Relaxed structures from a DFT study of the reaction GaCl3(g) → GaCl2* + Cl* (dissociative adsorption; the two halves go to the two atoms of one dimer) at whichever two nearby dimer atoms give the lowest path (bare Si and bare Si) on clean Si(001)-2×1

They can include metastable forms and reference structures, such as a clean host or a free molecule. Learned potentials proposed many of the starting structures, and made any amorphous part.

A slab (Cl3GaH32Si112), relaxed in r2SCAN+rVV10 with the first 64 atoms held:
148
Lattice="15.3748 0 0 0 15.3748 0 0 0 27.5" pbc="T T F"
H 1.922 0.789 6
H 5.766 0.789 6
H 9.609 0.789 6
H 13.453 0.789 6
H 1.922 3.055 6
H 5.766 3.055 6
H 9.609 3.055 6
H 13.453 3.055 6
H 1.922 4.633 6
H 5.766 4.633 6
H 9.609 4.633 6
H 13.453 4.633 6
H 1.922 6.899 6
H 5.766 6.899 6
H 9.609 6.899 6
H 13.453 6.899 6
H 1.922 8.476 6
H 5.766 8.476 6
H 9.609 8.476 6
H 13.453 8.476 6
H 1.922 10.742 6
H 5.766 10.742 6
H 9.609 10.742 6
H 13.453 10.742 6
H 1.922 12.32 6
H 5.766 12.32 6
H 9.609 12.32 6
H 13.453 12.32 6
H 1.922 14.586 6
H 5.766 14.586 6
H 9.609 14.586 6
H 13.453 14.586 6
Si 1.922 1.922 6.968
Si 5.766 1.922 6.968
Si 9.609 1.922 6.968
Si 13.453 1.922 6.968
Si 1.922 5.766 6.968
Si 5.766 5.766 6.968
Si 9.609 5.766 6.968
Si 13.453 5.766 6.968
Si 1.922 9.609 6.968
Si 5.766 9.609 6.968
Si 9.609 9.609 6.968
Si 13.453 9.609 6.968
Si 1.922 13.453 6.968
Si 5.766 13.453 6.968
Si 9.609 13.453 6.968
Si 13.453 13.453 6.968
Si 0 1.922 8.327
Si 3.844 1.922 8.327
Si 7.687 1.922 8.327
Si 11.531 1.922 8.327
Si 0 5.766 8.327
Si 3.844 5.766 8.327
Si 7.687 5.766 8.327
Si 11.531 5.766 8.327
Si 0 9.609 8.327
Si 3.844 9.609 8.327
Si 7.687 9.609 8.327
Si 11.531 9.609 8.327
Si 0 13.453 8.327
Si 3.844 13.453 8.327
Si 7.687 13.453 8.327
Si 11.531 13.453 8.327
Si 3.861 0 9.688
Si 7.623 0 9.684
Si 11.547 0 9.686
Si 15.312 0 9.681
Si 3.9 3.841 9.68
Si 7.672 3.842 9.687
Si 11.592 3.845 9.688
Si 15.355 3.843 9.684
Si 3.855 7.687 9.684
Si 7.627 7.688 9.677
Si 11.562 7.687 9.679
Si 15.313 7.688 9.681
Si 3.901 11.533 9.68
Si 7.672 11.532 9.686
Si 11.594 11.53 9.687
Si 15.357 11.531 9.685
Si 1.891 -0.001 10.942
Si 9.577 0 10.942
Si 1.947 3.842 10.941
Si 1.889 7.687 10.944
Si 9.589 7.687 10.921
Si 1.949 11.53 10.943
Si 9.635 3.847 10.954
Si 9.638 11.531 10.951
Si 5.739 0 11.148
Si 13.426 0 11.142
Si 5.788 3.831 11.133
Si 13.482 3.849 11.146
Si 5.739 7.687 11.129
Si 13.433 7.687 11.145
Si 5.789 11.543 11.133
Si 13.484 11.526 11.146
Si 1.92 1.92 12.268
Si 9.612 1.919 12.277
Si 1.917 5.761 12.267
Si 9.642 5.781 12.258
Si 1.921 9.61 12.27
Si 9.651 9.595 12.251
Si 1.922 13.453 12.269
Si 9.613 13.457 12.278
Si 13.46 1.923 12.549
Si 5.736 5.758 12.525
Si 5.74 9.616 12.524
Si 13.461 13.451 12.549
Si 5.764 1.92 12.562
Si 13.46 5.769 12.56
Si 13.463 9.606 12.56
Si 5.765 13.454 12.561
Si 7.78 5.783 13.735
Si 7.789 9.588 13.725
Si 0.108 1.817 13.806
Si 7.797 1.799 13.817
Si 3.731 2.032 13.81
Si 11.435 2.024 13.806
Si 3.724 5.657 13.791
Si 11.417 5.705 13.795
Si 0.115 5.882 13.817
Si 0.117 9.49 13.819
Si 3.729 9.718 13.797
Si 11.421 9.673 13.794
Si 3.733 13.346 13.81
Si 11.437 13.351 13.806
Si 0.11 13.554 13.806
Si 7.797 13.571 13.819
Si 2.841 0.001 14.54
Si 0.993 3.849 14.539
Si 8.729 3.805 14.539
Si 0.997 11.524 14.541
Si 8.733 11.566 14.538
Si 10.555 0 14.552
Si 2.894 7.687 14.579
Si 8.468 7.682 14.945
Si 10.882 7.691 14.962
Si 10.941 3.862 15.234
Si 10.944 11.514 15.235
Si 0.618 -0.001 15.265
Si 3.217 3.852 15.265
Si 0.646 7.685 15.298
Si 3.221 11.527 15.267
Si 8.328 15.373 15.28
Cl 5.105 7.537 16.899
Cl 11.578 7.692 16.913
Ga 7.262 7.86 16.966
Cl 7.881 8.46 18.904

A slab (Cl3GaH32Si112), relaxed in r2SCAN+rVV10 with the first 64 atoms held:
148
Lattice="15.3748 0 0 0 15.3748 0 0 0 27.5" pbc="T T F"
H 1.922 0.789 6
H 5.766 0.789 6
H 9.609 0.789 6
H 13.453 0.789 6
H 1.922 3.055 6
H 5.766 3.055 6
H 9.609 3.055 6
H 13.453 3.055 6
H 1.922 4.633 6
H 5.766 4.633 6
H 9.609 4.633 6
H 13.453 4.633 6
H 1.922 6.899 6
H 5.766 6.899 6
H 9.609 6.899 6
H 13.453 6.899 6
H 1.922 8.476 6
H 5.766 8.476 6
H 9.609 8.476 6
H 13.453 8.476 6
H 1.922 10.742 6
H 5.766 10.742 6
H 9.609 10.742 6
H 13.453 10.742 6
H 1.922 12.32 6
H 5.766 12.32 6
H 9.609 12.32 6
H 13.453 12.32 6
H 1.922 14.586 6
H 5.766 14.586 6
H 9.609 14.586 6
H 13.453 14.586 6
Si 1.922 1.922 6.968
Si 5.766 1.922 6.968
Si 9.609 1.922 6.968
Si 13.453 1.922 6.968
Si 1.922 5.766 6.968
Si 5.766 5.766 6.968
Si 9.609 5.766 6.968
Si 13.453 5.766 6.968
Si 1.922 9.609 6.968
Si 5.766 9.609 6.968
Si 9.609 9.609 6.968
Si 13.453 9.609 6.968
Si 1.922 13.453 6.968
Si 5.766 13.453 6.968
Si 9.609 13.453 6.968
Si 13.453 13.453 6.968
Si 0 1.922 8.327
Si 3.844 1.922 8.327
Si 7.687 1.922 8.327
Si 11.531 1.922 8.327
Si 0 5.766 8.327
Si 3.844 5.766 8.327
Si 7.687 5.766 8.327
Si 11.531 5.766 8.327
Si 0 9.609 8.327
Si 3.844 9.609 8.327
Si 7.687 9.609 8.327
Si 11.531 9.609 8.327
Si 0 13.453 8.327
Si 3.844 13.453 8.327
Si 7.687 13.453 8.327
Si 11.531 13.453 8.327
Si 3.864 0 9.685
Si 11.546 0 9.688
Si 15.317 0.003 9.679
Si 3.902 3.841 9.677
Si 7.675 3.843 9.689
Si 11.587 3.845 9.69
Si 15.355 3.842 9.686
Si 3.862 7.686 9.684
Si 7.637 7.689 9.688
Si 11.552 7.687 9.685
Si 15.317 7.685 9.678
Si 3.9 11.534 9.676
Si 7.66 11.532 9.679
Si 11.585 11.531 9.683
Si 15.36 11.533 9.681
Si 7.632 15.373 9.689
Si 1.894 0 10.941
Si 1.951 3.843 10.94
Si 1.894 7.687 10.94
Si 1.951 11.533 10.942
Si 9.623 11.524 10.937
Si 9.635 3.849 10.966
Si 9.593 7.692 10.955
Si 9.586 15.363 10.962
Si 13.431 0.012 11.133
Si 5.788 3.833 11.13
Si 13.478 3.843 11.145
Si 5.741 7.686 11.135
Si 13.436 7.679 11.134
Si 5.78 11.541 11.13
Si 13.48 11.537 11.128
Si 5.74 15.372 11.144
Si 1.924 1.922 12.267
Si 9.609 1.917 12.29
Si 1.92 5.765 12.266
Si 9.633 5.778 12.289
Si 1.923 9.609 12.266
Si 9.606 9.615 12.267
Si 9.578 13.429 12.274
Si 1.925 13.455 12.269
Si 5.742 5.753 12.528
Si 5.743 9.617 12.526
Si 13.482 9.613 12.52
Si 13.477 13.465 12.528
Si 5.764 1.92 12.554
Si 13.453 1.922 12.559
Si 13.456 5.761 12.554
Si 5.766 13.454 12.554
Si 7.777 9.617 13.742
Si 11.448 9.634 13.728
Si 0.111 1.815 13.804
Si 7.787 1.8 13.821
Si 3.736 2.028 13.806
Si 11.429 2.031 13.831
Si 3.732 5.654 13.803
Si 11.425 5.688 13.799
Si 7.769 5.789 13.768
Si 0.108 5.874 13.803
Si 0.112 9.5 13.801
Si 3.734 9.721 13.802
Si 3.739 13.346 13.806
Si 11.442 13.438 13.756
Si 7.797 13.518 13.806
Si 0.113 13.565 13.805
Si 2.852 -0.001 14.541
Si 0.994 3.845 14.539
Si 8.704 3.808 14.548
Si 2.855 7.689 14.535
Si 0.991 11.531 14.536
Si 10.483 0.034 14.553
Si 10.855 7.691 14.9
Si 8.37 11.542 14.949
Si 8.4 7.707 14.975
Si 10.785 11.526 14.956
Si 10.919 3.867 15.244
Si 0.628 0.003 15.268
Si 3.217 3.842 15.266
Si 0.631 7.687 15.263
Si 3.213 11.533 15.264
Si 8.271 15.348 15.262
Cl 7.712 11.447 16.915
Cl 11.486 11.467 16.909
Ga 9.722 7.777 16.996
Cl 9.664 7.877 19.114

A slab (Cl3GaH32Si112), relaxed in r2SCAN+rVV10 with the first 64 atoms held:
148
Lattice="15.3748 0 0 0 15.3748 0 0 0 27.5" pbc="T T F"
H 1.922 0.789 6
H 5.766 0.789 6
H 9.609 0.789 6
H 13.453 0.789 6
H 1.922 3.055 6
H 5.766 3.055 6
H 9.609 3.055 6
H 13.453 3.055 6
H 1.922 4.633 6
H 5.766 4.633 6
H 9.609 4.633 6
H 13.453 4.633 6
H 1.922 6.899 6
H 5.766 6.899 6
H 9.609 6.899 6
H 13.453 6.899 6
H 1.922 8.476 6
H 5.766 8.476 6
H 9.609 8.476 6
H 13.453 8.476 6
H 1.922 10.742 6
H 5.766 10.742 6
H 9.609 10.742 6
H 13.453 10.742 6
H 1.922 12.32 6
H 5.766 12.32 6
H 9.609 12.32 6
H 13.453 12.32 6
H 1.922 14.586 6
H 5.766 14.586 6
H 9.609 14.586 6
H 13.453 14.586 6
Si 1.922 1.922 6.968
Si 5.766 1.922 6.968
Si 9.609 1.922 6.968
Si 13.453 1.922 6.968
Si 1.922 5.766 6.968
Si 5.766 5.766 6.968
Si 9.609 5.766 6.968
Si 13.453 5.766 6.968
Si 1.922 9.609 6.968
Si 5.766 9.609 6.968
Si 9.609 9.609 6.968
Si 13.453 9.609 6.968
Si 1.922 13.453 6.968
Si 5.766 13.453 6.968
Si 9.609 13.453 6.968
Si 13.453 13.453 6.968
Si 0 1.922 8.327
Si 3.844 1.922 8.327
Si 7.687 1.922 8.327
Si 11.531 1.922 8.327
Si 0 5.766 8.327
Si 3.844 5.766 8.327
Si 7.687 5.766 8.327
Si 11.531 5.766 8.327
Si 0 9.609 8.327
Si 3.844 9.609 8.327
Si 7.687 9.609 8.327
Si 11.531 9.609 8.327
Si 0 13.453 8.327
Si 3.844 13.453 8.327
Si 7.687 13.453 8.327
Si 11.531 13.453 8.327
Si 3.864 0 9.686
Si 11.546 0 9.688
Si 15.317 0.003 9.679
Si 3.903 3.841 9.677
Si 7.675 3.843 9.689
Si 11.586 3.845 9.691
Si 15.355 3.842 9.686
Si 3.862 7.686 9.684
Si 7.636 7.689 9.688
Si 11.552 7.687 9.685
Si 15.317 7.685 9.678
Si 3.9 11.534 9.676
Si 7.66 11.532 9.679
Si 11.585 11.531 9.683
Si 15.36 11.533 9.681
Si 7.632 15.373 9.69
Si 1.894 0 10.94
Si 1.951 3.843 10.939
Si 1.894 7.687 10.94
Si 1.951 11.533 10.941
Si 9.623 11.525 10.937
Si 9.635 3.849 10.968
Si 9.592 7.692 10.955
Si 9.586 15.364 10.963
Si 13.431 0.011 11.132
Si 5.788 3.832 11.131
Si 13.478 3.843 11.144
Si 5.741 7.686 11.135
Si 13.436 7.679 11.133
Si 5.781 11.541 11.13
Si 13.48 11.537 11.127
Si 5.741 15.372 11.145
Si 1.924 1.922 12.266
Si 9.609 1.917 12.29
Si 1.92 5.764 12.266
Si 9.632 5.779 12.29
Si 1.923 9.609 12.266
Si 9.606 9.617 12.266
Si 9.578 13.429 12.274
Si 1.924 13.455 12.269
Si 5.742 5.752 12.528
Si 5.743 9.617 12.526
Si 13.482 9.613 12.52
Si 13.476 13.464 12.527
Si 5.764 1.92 12.555
Si 13.453 1.922 12.558
Si 13.456 5.761 12.554
Si 5.766 13.454 12.555
Si 7.778 9.616 13.742
Si 11.447 9.634 13.727
Si 0.111 1.815 13.804
Si 7.787 1.799 13.823
Si 3.735 2.028 13.805
Si 11.429 2.031 13.83
Si 3.731 5.654 13.803
Si 11.426 5.688 13.799
Si 7.767 5.787 13.769
Si 0.108 5.873 13.803
Si 0.112 9.5 13.8
Si 3.734 9.72 13.801
Si 3.738 13.346 13.805
Si 11.442 13.437 13.756
Si 7.797 13.517 13.807
Si 0.112 13.565 13.805
Si 0.994 3.845 14.538
Si 8.704 3.807 14.55
Si 2.855 7.688 14.534
Si 0.99 11.532 14.536
Si 2.852 15.373 14.542
Si 10.484 0.033 14.553
Si 10.855 7.691 14.899
Si 8.371 11.542 14.949
Si 8.399 7.707 14.975
Si 10.785 11.526 14.956
Si 10.92 3.866 15.244
Si 0.627 0.003 15.268
Si 3.217 3.842 15.266
Si 0.631 7.687 15.262
Si 3.212 11.532 15.263
Si 8.273 15.347 15.263
Cl 7.713 11.446 16.916
Cl 11.486 11.464 16.91
Ga 9.722 7.762 16.997
Cl 9.667 7.824 19.115

A slab (Cl3GaH32Si112), relaxed in r2SCAN+rVV10 with the first 64 atoms held:
148
Lattice="15.3748 0 0 0 15.3748 0 0 0 27.5" pbc="T T F"
H 1.922 0.789 6
H 5.766 0.789 6
H 9.609 0.789 6
H 13.453 0.789 6
H 1.922 3.055 6
H 5.766 3.055 6
H 9.609 3.055 6
H 13.453 3.055 6
H 1.922 4.633 6
H 5.766 4.633 6
H 9.609 4.633 6
H 13.453 4.633 6
H 1.922 6.899 6
H 5.766 6.899 6
H 9.609 6.899 6
H 13.453 6.899 6
H 1.922 8.476 6
H 5.766 8.476 6
H 9.609 8.476 6
H 13.453 8.476 6
H 1.922 10.742 6
H 5.766 10.742 6
H 9.609 10.742 6
H 13.453 10.742 6
H 1.922 12.32 6
H 5.766 12.32 6
H 9.609 12.32 6
H 13.453 12.32 6
H 1.922 14.586 6
H 5.766 14.586 6
H 9.609 14.586 6
H 13.453 14.586 6
Si 1.922 1.922 6.968
Si 5.766 1.922 6.968
Si 9.609 1.922 6.968
Si 13.453 1.922 6.968
Si 1.922 5.766 6.968
Si 5.766 5.766 6.968
Si 9.609 5.766 6.968
Si 13.453 5.766 6.968
Si 1.922 9.609 6.968
Si 5.766 9.609 6.968
Si 9.609 9.609 6.968
Si 13.453 9.609 6.968
Si 1.922 13.453 6.968
Si 5.766 13.453 6.968
Si 9.609 13.453 6.968
Si 13.453 13.453 6.968
Si 0 1.922 8.327
Si 3.844 1.922 8.327
Si 7.687 1.922 8.327
Si 11.531 1.922 8.327
Si 0 5.766 8.327
Si 3.844 5.766 8.327
Si 7.687 5.766 8.327
Si 11.531 5.766 8.327
Si 0 9.609 8.327
Si 3.844 9.609 8.327
Si 7.687 9.609 8.327
Si 11.531 9.609 8.327
Si 0 13.453 8.327
Si 3.844 13.453 8.327
Si 7.687 13.453 8.327
Si 11.531 13.453 8.327
Si 3.861 0 9.688
Si 7.623 0 9.684
Si 11.548 0 9.686
Si 15.312 0 9.682
Si 3.9 3.841 9.68
Si 7.671 3.842 9.687
Si 11.592 3.845 9.688
Si 15.355 3.843 9.684
Si 3.855 7.687 9.684
Si 7.627 7.688 9.677
Si 11.561 7.687 9.679
Si 15.313 7.688 9.681
Si 3.901 11.533 9.68
Si 7.672 11.532 9.686
Si 11.594 11.53 9.687
Si 15.357 11.531 9.685
Si 1.891 -0.001 10.942
Si 9.577 0 10.942
Si 1.946 3.842 10.941
Si 1.888 7.687 10.944
Si 9.589 7.687 10.92
Si 1.949 11.53 10.943
Si 9.635 3.847 10.954
Si 9.638 11.532 10.95
Si 5.739 0 11.149
Si 13.426 -0.001 11.142
Si 5.787 3.831 11.133
Si 13.482 3.849 11.146
Si 5.739 7.686 11.13
Si 13.433 7.688 11.145
Si 5.789 11.543 11.133
Si 13.484 11.526 11.146
Si 9.653 9.596 12.25
Si 1.921 1.92 12.269
Si 9.614 1.919 12.276
Si 1.916 5.761 12.267
Si 9.641 5.782 12.258
Si 1.921 9.61 12.27
Si 1.923 13.453 12.269
Si 9.615 13.456 12.277
Si 13.46 1.923 12.549
Si 5.736 5.757 12.526
Si 5.74 9.616 12.525
Si 13.461 13.451 12.549
Si 5.765 1.92 12.563
Si 13.458 5.769 12.559
Si 13.462 9.607 12.56
Si 5.766 13.454 12.561
Si 7.78 5.782 13.736
Si 7.791 9.587 13.723
Si 0.108 1.817 13.806
Si 7.8 1.797 13.816
Si 3.731 2.032 13.811
Si 11.436 2.025 13.806
Si 3.723 5.658 13.792
Si 11.416 5.705 13.795
Si 0.113 5.883 13.817
Si 0.117 9.49 13.819
Si 3.729 9.718 13.797
Si 11.42 9.676 13.794
Si 3.734 13.346 13.811
Si 11.437 13.349 13.808
Si 0.111 13.555 13.806
Si 7.8 13.571 13.817
Si 2.842 0.002 14.541
Si 0.991 3.849 14.538
Si 8.733 3.803 14.537
Si 0.995 11.524 14.541
Si 8.737 11.566 14.536
Si 10.556 -0.001 14.552
Si 2.892 7.687 14.579
Si 8.469 7.681 14.944
Si 10.883 7.692 14.961
Si 10.944 3.862 15.237
Si 10.945 11.514 15.242
Si 0.618 -0.001 15.266
Si 3.214 3.853 15.265
Si 0.645 7.686 15.298
Si 3.22 11.526 15.266
Si 8.33 15.372 15.281
Cl 5.109 7.515 16.9
Cl 11.58 7.694 16.912
Ga 7.255 7.9 16.954
Cl 7.855 8.629 18.854
